Relaxed structures from a DFT study of these cases:
- Zr (P63/mmc)
- pseudomorphic Zr on TiN(111), with a full layer of O in the places of the next N

They can include metastable forms and reference structures, such as a clean host or a free molecule. Learned potentials proposed many of the starting structures, and made any amorphous part.

Whole layers (N3O2Ti4Zr, net moment 1 μB), relaxed in r2SCAN+rVV10 with the first 4 atoms held:
10
Lattice="2.5869 -1.4935 0 0 2.9871 0 0 0 31.2" pbc="T T F"
O 0 0 2
Ti 1.725 0 2.95
N 0.862 1.494 4.17
Ti 0 0 5.389
N 1.725 0 6.622
Ti 0.862 1.494 7.864
N 0 0 9.065
Ti 1.725 0 10.184
O 0.862 1.494 11.553
Zr 1.725 0 13.162

Whole layers (N3O2Ti4Zr, net moment 1 μB), relaxed in r2SCAN+rVV10 with the first 4 atoms held:
10
Lattice="2.5869 -1.4935 0 0 2.9871 0 0 0 31.2" pbc="T T F"
O 0 0 2
Ti 1.725 0 2.95
N 0.862 1.494 4.17
Ti 0 0 5.389
N 1.725 0 6.616
Ti 0.862 1.494 7.854
N 0 0 9.057
Ti 1.725 0 10.214
O 0.862 1.494 11.375
Zr 0.862 1.494 13.426

Whole layers (N3O2Ti4Zr, net moment 0.9 μB), relaxed in r2SCAN+rVV10 with the first 4 atoms held:
10
Lattice="2.5869 -1.4935 0 0 2.9871 0 0 0 31.2" pbc="T T F"
O 0 0 2
Ti 1.725 0 2.95
N 0.862 1.494 4.17
Ti 0 0 5.389
N 1.724 0 6.616
Ti 0.862 1.494 7.861
N 0 0 9.068
Ti 1.724 0 10.183
O 0.862 1.493 11.506
Zr 2.587 1.493 13.082

Whole layers (N3O2Ti4Zr, net moment 0.9 μB), relaxed in PBEsol with the first 4 atoms held:
10
Lattice="2.5869 -1.4935 0 0 2.9871 0 0 0 31.2" pbc="T T F"
O 0 0 2
Ti 1.725 0 2.95
N 0.862 1.494 4.17
Ti 0 0 5.389
N 1.724 0 6.605
Ti 0.862 1.494 7.834
N 0 0 9.037
Ti 1.724 0 10.146
O 0.862 1.494 11.461
Zr 2.587 -1.493 12.986

Whole layers (N3O2Ti4Zr, net moment 0.9 μB), relaxed in rev-vdW-DF2 with the first 4 atoms held:
10
Lattice="2.5869 -1.4935 0 0 2.9871 0 0 0 31.2" pbc="T T F"
O 0 0 2
Ti 1.725 0 2.95
N 0.862 1.494 4.17
Ti 0 0 5.389
N 1.725 0 6.623
Ti 0.863 1.493 7.865
N 0 0 9.079
Ti 1.725 0 10.202
O 0.863 1.493 11.534
Zr 0.001 0 13.095

Whole layers (N3O2Ti4Zr, net moment 0.9 μB), relaxed in RPBE with the first 4 atoms held:
10
Lattice="2.5869 -1.4935 0 0 2.9871 0 0 0 31.2" pbc="T T F"
O 0 0 2
Ti 1.725 0 2.95
N 0.862 1.494 4.17
Ti 0 0 5.389
N 1.725 0 6.652
Ti 0.862 1.494 7.915
N 0 0 9.147
Ti 1.725 0 10.282
O 0.862 1.494 11.662
Zr 0 0 13.264

Whole layers (N3O2Ti4Zr2, net moment 0.9 μB), relaxed in r2SCAN+rVV10 with the first 4 atoms held:
11
Lattice="2.5869 -1.4935 0 0 2.9871 0 0 0 31.2" pbc="T T F"
O 0 0 2
Ti 1.725 0 2.95
N 0.862 1.494 4.17
Ti 0 0 5.389
N 1.725 0 6.617
Ti 0.862 1.494 7.857
N 0 0 9.068
Ti 1.725 0 10.189
O 0.862 1.493 11.502
Zr 0 0 13.071
Zr 1.725 0 15.776

Whole layers (N3O2Ti4Zr2, net moment 1 μB), relaxed in r2SCAN+rVV10 with the first 4 atoms held:
11
Lattice="2.5869 -1.4935 0 0 2.9871 0 0 0 31.2" pbc="T T F"
O 0 0 2
Ti 1.725 0 2.95
N 0.862 1.494 4.17
Ti 0 0 5.389
N 1.724 0 6.616
Ti 0.862 1.494 7.86
N 0 0 9.068
Ti 1.725 0 10.189
O 0.862 1.494 11.495
Zr 2.586 -1.492 13.077
Zr 0.861 1.495 15.786

Whole layers (N3O2Ti4Zr2, net moment 1 μB), relaxed in r2SCAN+rVV10 with the first 4 atoms held:
11
Lattice="2.5869 -1.4935 0 0 2.9871 0 0 0 31.2" pbc="T T F"
O 0 0 2
Ti 1.725 0 2.95
N 0.862 1.494 4.17
Ti 0 0 5.389
N 1.725 0 6.62
Ti 0.862 1.494 7.86
N 0 0 9.063
Ti 1.725 0 10.184
O 0.862 1.494 11.541
Zr 1.725 0 13.14
Zr 0 0 15.85

Whole layers (N3O2Ti4Zr2, net moment 1 μB), relaxed in r2SCAN+rVV10 with the first 4 atoms held:
11
Lattice="2.5869 -1.4935 0 0 2.9871 0 0 0 31.2" pbc="T T F"
O 0 0 2
Ti 1.725 0 2.95
N 0.862 1.494 4.17
Ti 0 0 5.389
N 1.725 0 6.62
Ti 0.863 1.493 7.86
N 0 2.987 9.063
Ti 1.725 -0.001 10.184
O 0.863 1.493 11.534
Zr 1.725 -0.001 13.142
Zr 0.863 1.493 15.852

Whole layers (N3O2Ti4Zr2, net moment 1 μB), relaxed in r2SCAN+rVV10 with the first 4 atoms held:
11
Lattice="2.5869 -1.4935 0 0 2.9871 0 0 0 31.2" pbc="T T F"
O 0 0 2
Ti 1.725 0 2.95
N 0.862 1.494 4.17
Ti 0 0 5.389
N 1.725 0 6.614
Ti 0.862 1.494 7.849
N 0 0 9.056
Ti 1.725 0 10.221
O 0.862 1.494 11.358
Zr 0.862 1.494 13.457
Zr 1.725 0 16.283

Whole layers (N3O2Ti4Zr2, net moment 0.9 μB), relaxed in r2SCAN+rVV10 with the first 4 atoms held:
11
Lattice="2.5869 -1.4935 0 0 2.9871 0 0 0 31.2" pbc="T T F"
O 0 0 2
Ti 1.725 0 2.95
N 0.862 1.494 4.17
Ti 0 0 5.389
N 1.725 0 6.614
Ti 0.862 1.493 7.852
N 0 0 9.057
Ti 1.725 0 10.217
O 0.862 1.494 11.362
Zr 0.849 1.516 13.463
Zr 0.069 2.867 16.295

Whole layers (N3O2Ti4Zr2, net moment 0.5 μB), relaxed in r2SCAN+rVV10 with the first 4 atoms held:
11
Lattice="2.5869 -1.4935 0 0 2.9871 0 0 0 31.2" pbc="T T F"
O 0 0 2
Ti 1.725 0 2.95
N 0.862 1.494 4.17
Ti 0 0 5.389
N 1.724 0 6.614
Ti 0.862 1.494 7.851
N 2.586 -1.492 9.057
Ti 1.723 0.002 10.222
O 0.863 1.492 11.358
Zr 0.856 1.504 13.467
Zr 2.093 -0.64 16.282

Whole layers (N3O2Ti4Zr2, net moment 0.5 μB), relaxed in PBEsol with the first 4 atoms held:
11
Lattice="2.5869 -1.4935 0 0 2.9871 0 0 0 31.2" pbc="T T F"
O 0 0 2
Ti 1.725 0 2.95
N 0.862 1.494 4.17
Ti 0 0 5.389
N 1.725 0 6.606
Ti 0.862 1.494 7.833
N 0 0 9.036
Ti 1.725 0 10.151
O 0.862 1.494 11.456
Zr 0 0 12.972
Zr 0.862 1.493 15.611

Whole layers (N3O2Ti4Zr2, net moment 0.4 μB), relaxed in rev-vdW-DF2 with the first 4 atoms held:
11
Lattice="2.5869 -1.4935 0 0 2.9871 0 0 0 31.2" pbc="T T F"
O 0 0 2
Ti 1.725 0 2.95
N 0.862 1.494 4.17
Ti 0 0 5.389
N 1.725 0 6.623
Ti 0.862 1.494 7.863
N 0 0 9.076
Ti 1.725 0 10.204
O 0.862 1.494 11.526
Zr 0 0 13.077
Zr 0.862 1.493 15.747

Whole layers (N3O2Ti4Zr2, net moment 0.9 μB), relaxed in RPBE with the first 4 atoms held:
11
Lattice="2.5869 -1.4935 0 0 2.9871 0 0 0 31.2" pbc="T T F"
O 0 0 2
Ti 1.725 0 2.95
N 0.862 1.494 4.17
Ti 0 0 5.389
N 1.725 0 6.651
Ti 0.862 1.494 7.913
N 0 0 9.146
Ti 1.725 0 10.286
O 0.862 1.494 11.647
Zr 0 0 13.255
Zr 0.862 1.493 16.005

Whole layers (N3O2Ti4Zr3, net moment 0.7 μB), relaxed in r2SCAN+rVV10 with the first 4 atoms held:
12
Lattice="2.5869 -1.4935 0 0 2.9871 0 0 0 31.2" pbc="T T F"
O 0 0 2
Ti 1.725 0 2.95
N 0.862 1.494 4.17
Ti 0 0 5.389
N 1.725 0 6.616
Ti 0.862 1.494 7.859
N 0 0 9.068
Ti 1.725 0 10.189
O 0.862 1.494 11.493
Zr 0 0 13.069
Zr 0.863 1.495 15.809
Zr 1.725 0.001 18.595

Whole layers (N3O2Ti4Zr3, net moment 0.9 μB), relaxed in r2SCAN+rVV10 with the first 4 atoms held:
12
Lattice="2.5869 -1.4935 0 0 2.9871 0 0 0 31.2" pbc="T T F"
O 0 0 2
Ti 1.725 0 2.95
N 0.862 1.494 4.17
Ti 0 0 5.389
N 1.725 0 6.616
Ti 0.862 1.494 7.86
N 0 0 9.068
Ti 1.725 0 10.19
O 0.862 1.494 11.49
Zr 0 0 13.079
Zr 0.862 1.498 15.834
Zr 2.585 -1.486 18.643

Whole layers (N3O2Ti4Zr3, net moment 0.8 μB), relaxed in r2SCAN+rVV10 with the first 4 atoms held:
12
Lattice="2.5869 -1.4935 0 0 2.9871 0 0 0 31.2" pbc="T T F"
O 0 0 2
Ti 1.725 0 2.95
N 0.862 1.494 4.17
Ti 0 0 5.389
N 1.725 0 6.62
Ti 0.862 1.494 7.86
N 0 0 9.063
Ti 1.725 0 10.185
O 0.862 1.493 11.529
Zr 1.725 -0.001 13.147
Zr 0.862 1.49 15.898
Zr 1.725 0 18.702

Whole layers (N3O2Ti4Zr3, net moment 0.7 μB), relaxed in r2SCAN+rVV10 with the first 4 atoms held:
12
Lattice="2.5869 -1.4935 0 0 2.9871 0 0 0 31.2" pbc="T T F"
O 0 0 2
Ti 1.725 0 2.95
N 0.862 1.494 4.17
Ti 0 0 5.389
N 1.725 0 6.621
Ti 0.862 1.494 7.861
N 0 0 9.063
Ti 1.725 0 10.184
O 0.862 1.493 11.534
Zr 1.725 0 13.141
Zr 0.862 1.494 15.884
Zr 0 0 18.68

Whole layers (N3O2Ti4Zr3, net moment 0.7 μB), relaxed in r2SCAN+rVV10 with the first 4 atoms held:
12
Lattice="2.5869 -1.4935 0 0 2.9871 0 0 0 31.2" pbc="T T F"
O 0 0 2
Ti 1.725 0 2.95
N 0.862 1.494 4.17
Ti 0 0 5.389
N 1.725 0 6.617
Ti 0.862 1.494 7.859
N 0 0 9.069
Ti 1.725 0 10.189
O 0.862 1.494 11.501
Zr 0 0 13.076
Zr 1.728 0.001 15.821
Zr 0.003 0.001 18.551

Whole layers (N3O2Ti4Zr3, net moment 0.9 μB), relaxed in r2SCAN+rVV10 with the first 4 atoms held:
12
Lattice="2.5869 -1.4935 0 0 2.9871 0 0 0 31.2" pbc="T T F"
O 0 0 2
Ti 1.725 0 2.95
N 0.862 1.494 4.17
Ti 0 0 5.389
N 1.725 0 6.617
Ti 0.862 1.494 7.857
N 0 0 9.068
Ti 1.725 0 10.189
O 0.862 1.494 11.499
Zr 0 0 13.069
Zr 1.725 0 15.832
Zr 0.862 1.494 18.609

Whole layers (N3O2Ti4Zr3, net moment 0.5 μB), relaxed in r2SCAN+rVV10 with the first 4 atoms held:
12
Lattice="2.5869 -1.4935 0 0 2.9871 0 0 0 31.2" pbc="T T F"
O 0 0 2
Ti 1.725 0 2.95
N 0.862 1.494 4.17
Ti 0 0 5.389
N 1.725 0 6.617
Ti 0.863 1.492 7.859
N 0 0 9.069
Ti 1.724 0.002 10.192
O 0.864 1.491 11.489
Zr 0.012 2.966 13.083
Zr 1.305 0.727 15.846
Zr 2.563 -1.454 18.619

Whole layers (N3O2Ti4Zr3, net moment 1 μB), relaxed in r2SCAN+rVV10 with the first 4 atoms held:
12
Lattice="2.5869 -1.4935 0 0 2.9871 0 0 0 31.2" pbc="T T F"
O 0 0 2
Ti 1.725 0 2.95
N 0.862 1.494 4.17
Ti 0 0 5.389
N 1.725 0 6.621
Ti 0.862 1.494 7.862
N 0 0 9.065
Ti 1.725 0 10.186
O 0.863 1.494 11.541
Zr 1.725 0.001 13.145
Zr 2.586 1.493 15.922
Zr 0.862 1.493 18.709

Whole layers (N3O2Ti4Zr3, net moment 0.8 μB), relaxed in r2SCAN+rVV10 with the first 4 atoms held:
12
Lattice="2.5869 -1.4935 0 0 2.9871 0 0 0 31.2" pbc="T T F"
O 0 0 2
Ti 1.725 0 2.95
N 0.862 1.494 4.17
Ti 0 0 5.389
N 1.725 0 6.621
Ti 0.862 1.494 7.862
N 0 0 9.064
Ti 1.725 0 10.186
O 0.862 1.493 11.539
Zr 1.724 0 13.145
Zr 2.586 1.492 15.898
Zr 1.721 -0.007 18.642

Whole layers (N3O2Ti4Zr3, net moment 0.6 μB), relaxed in r2SCAN+rVV10 with the first 4 atoms held:
12
Lattice="2.5869 -1.4935 0 0 2.9871 0 0 0 31.2" pbc="T T F"
O 0 0 2
Ti 1.725 0 2.95
N 0.862 1.494 4.17
Ti 0 0 5.389
N 1.725 0 6.62
Ti 0.863 1.493 7.861
N 0 0 9.064
Ti 1.724 0.001 10.186
O 0.865 1.488 11.529
Zr 1.718 0.012 13.151
Zr 0.48 2.156 15.911
Zr 1.804 -0.136 18.69

Whole layers (N3O2Ti4Zr3, net moment 0.9 μB), relaxed in r2SCAN+rVV10 with the first 4 atoms held:
12
Lattice="2.5869 -1.4935 0 0 2.9871 0 0 0 31.2" pbc="T T F"
O 0 0 2
Ti 1.725 0 2.95
N 0.862 1.494 4.17
Ti 0 0 5.389
N 1.725 0 6.614
Ti 0.862 1.494 7.851
N 0 0 9.057
Ti 1.725 0 10.22
O 0.862 1.494 11.359
Zr 0.862 1.493 13.456
Zr 1.73 0.009 16.351
Zr 0.01 0.018 19.151

Whole layers (N3O2Ti4Zr3, net moment 0.7 μB), relaxed in r2SCAN+rVV10 with the first 4 atoms held:
12
Lattice="2.5869 -1.4935 0 0 2.9871 0 0 0 31.2" pbc="T T F"
O 0 0 2
Ti 1.725 0 2.95
N 0.862 1.494 4.17
Ti 0 0 5.389
N 1.725 0 6.614
Ti 0.863 1.493 7.851
N 0.001 2.986 9.056
Ti 1.725 0 10.22
O 0.862 1.494 11.359
Zr 0.875 1.471 13.459
Zr 1.62 0.182 16.329
Zr 0.834 1.543 19.104

Whole layers (N3O2Ti4Zr3, net moment 0.4 μB), relaxed in r2SCAN+rVV10 with the first 4 atoms held:
12
Lattice="2.5869 -1.4935 0 0 2.9871 0 0 0 31.2" pbc="T T F"
O 0 0 2
Ti 1.725 0 2.95
N 0.862 1.494 4.17
Ti 0 0 5.389
N 1.724 0 6.614
Ti 0.862 1.493 7.853
N 0.001 0 9.058
Ti 1.726 0 10.219
O 0.861 1.493 11.361
Zr 0.869 1.493 13.464
Zr 0.956 -0.003 16.326
Zr 0.915 1.49 19.078

Whole layers (N3O2Ti4Zr3, net moment 0.4 μB), relaxed in r2SCAN+rVV10 with the first 4 atoms held:
12
Lattice="2.5869 -1.4935 0 0 2.9871 0 0 0 31.2" pbc="T T F"
O 0 0 2
Ti 1.725 0 2.95
N 0.862 1.494 4.17
Ti 0 0 5.389
N 1.725 0 6.614
Ti 0.862 1.493 7.852
N 2.586 -1.493 9.057
Ti 1.724 0.001 10.219
O 0.862 1.493 11.361
Zr 0.858 1.496 13.463
Zr 2.102 -0.659 16.325
Zr 0.839 1.528 19.078

Whole layers (N3O2Ti4Zr3, net moment 0.4 μB), relaxed in r2SCAN+rVV10 with the first 4 atoms held:
12
Lattice="2.5869 -1.4935 0 0 2.9871 0 0 0 31.2" pbc="T T F"
O 0 0 2
Ti 1.725 0 2.95
N 0.862 1.494 4.17
Ti 0 0 5.389
N 1.725 0 6.614
Ti 0.863 1.494 7.853
N 2.586 1.493 9.058
Ti 1.724 -0.002 10.219
O 0.863 1.495 11.361
Zr 0.861 1.491 13.464
Zr 2.112 0.671 16.327
Zr 0.836 1.45 19.08

Whole layers (N3O2Ti4Zr3), relaxed in PBEsol with the first 4 atoms held:
12
Lattice="2.5869 -1.4935 0 0 2.9871 0 0 0 31.2" pbc="T T F"
O 0 0 2
Ti 1.725 0 2.95
N 0.862 1.494 4.17
Ti 0 0 5.389
N 1.725 0 6.605
Ti 0.863 1.493 7.834
N 0 0 9.037
Ti 1.723 0.002 10.152
O 0.864 1.491 11.446
Zr 0.012 2.966 12.999
Zr 1.295 0.746 15.727
Zr 2.572 -1.466 18.37

Whole layers (N3O2Ti4Zr3), relaxed in rev-vdW-DF2 with the first 4 atoms held:
12
Lattice="2.5869 -1.4935 0 0 2.9871 0 0 0 31.2" pbc="T T F"
O 0 0 2
Ti 1.725 0 2.95
N 0.862 1.494 4.17
Ti 0 0 5.389
N 1.725 0.001 6.622
Ti 0.863 1.494 7.864
N 2.587 -1.491 9.077
Ti 1.723 0.004 10.206
O 0.863 1.495 11.515
Zr 0.012 2.97 13.105
Zr 1.286 0.765 15.862
Zr 2.559 -1.44 18.553

Whole layers (N3O2Ti4Zr3, net moment 0.3 μB), relaxed in RPBE with the first 4 atoms held:
12
Lattice="2.5869 -1.4935 0 0 2.9871 0 0 0 31.2" pbc="T T F"
O 0 0 2
Ti 1.725 0 2.95
N 0.862 1.494 4.17
Ti 0 0 5.389
N 1.725 0 6.651
Ti 0.863 1.493 7.913
N 0 0 9.146
Ti 1.724 0.002 10.288
O 0.864 1.491 11.636
Zr 0.014 2.963 13.273
Zr 1.279 0.771 16.094
Zr 2.556 -1.433 18.897
